Relaxed structures: Fm-3m NaI(100) on P4/nmm BaHCl(001)

1 cell of NaI(100) on 1 of BaHCl(001), with [01-1] along [100]; the film is strained by −3.2% and −3.2% in the plane and +1.6% along its normal. The learned potential PET-MAD placed the film on the substrate, for up to three pairs of terminations. DFT then relaxed up to 6 Å on each side of the interface, with the rest of the substrate held and the rest of the film rigid, and the same atoms of each slab alone.

The interface (6 Ba, 6 Cl, 6 H, 6 I and 6 Na atoms), relaxed in r2SCAN+rVV10:
30
Lattice="4.369 0 0 0 4.369 0 0 0 51.84" pbc="T T F"
Cl 2.185 0.002 6.806
Ba 0.003 2.184 7.843
H 2.18 2.182 9.338
H 4.368 4.366 9.338
Ba 2.181 0.002 10.825
Cl 0 2.185 11.818
Cl 2.185 0 14.02
Ba 0 2.185 15.016
H 0 0 16.513
H 2.185 2.185 16.513
Ba 2.185 0 18.01
Cl 0 2.185 19.005
Cl 2.185 0 21.208
Ba 4.368 2.184 22.191
H 2.184 2.185 23.682
H 4.368 4.368 23.682
Ba 2.183 4.369 25.167
Cl 4.367 2.183 26.129
I 2.18 0.001 28.86
Na 4.364 2.185 28.87
Na 2.175 0 32.094
I 4.36 2.185 32.108
Na 4.356 2.181 35.344
I 2.172 4.366 35.344
I 4.356 2.181 38.586
Na 2.172 4.366 38.586
I 2.174 4.365 41.778
Na 4.362 2.181 41.855
Na 2.18 4.367 44.9
I 4.364 2.182 45.115

The strained slab of Fm-3m NaI(100) alone (6 I and 6 Na atoms), relaxed in r2SCAN+rVV10:
12
Lattice="4.369 0 0 0 4.369 0 0 0 30.24" pbc="T T F"
I 2.165 0.007 6.97
Na 4.349 2.193 7.185
Na 2.162 0.002 10.21
I 4.342 2.19 10.303
I 2.155 0.006 13.499
Na 4.34 2.191 13.499
Na 2.155 0.006 16.741
I 4.34 2.191 16.741
I 2.157 0.005 19.933
Na 4.345 2.191 20.011
Na 2.163 0.008 23.055
I 4.347 2.192 23.27
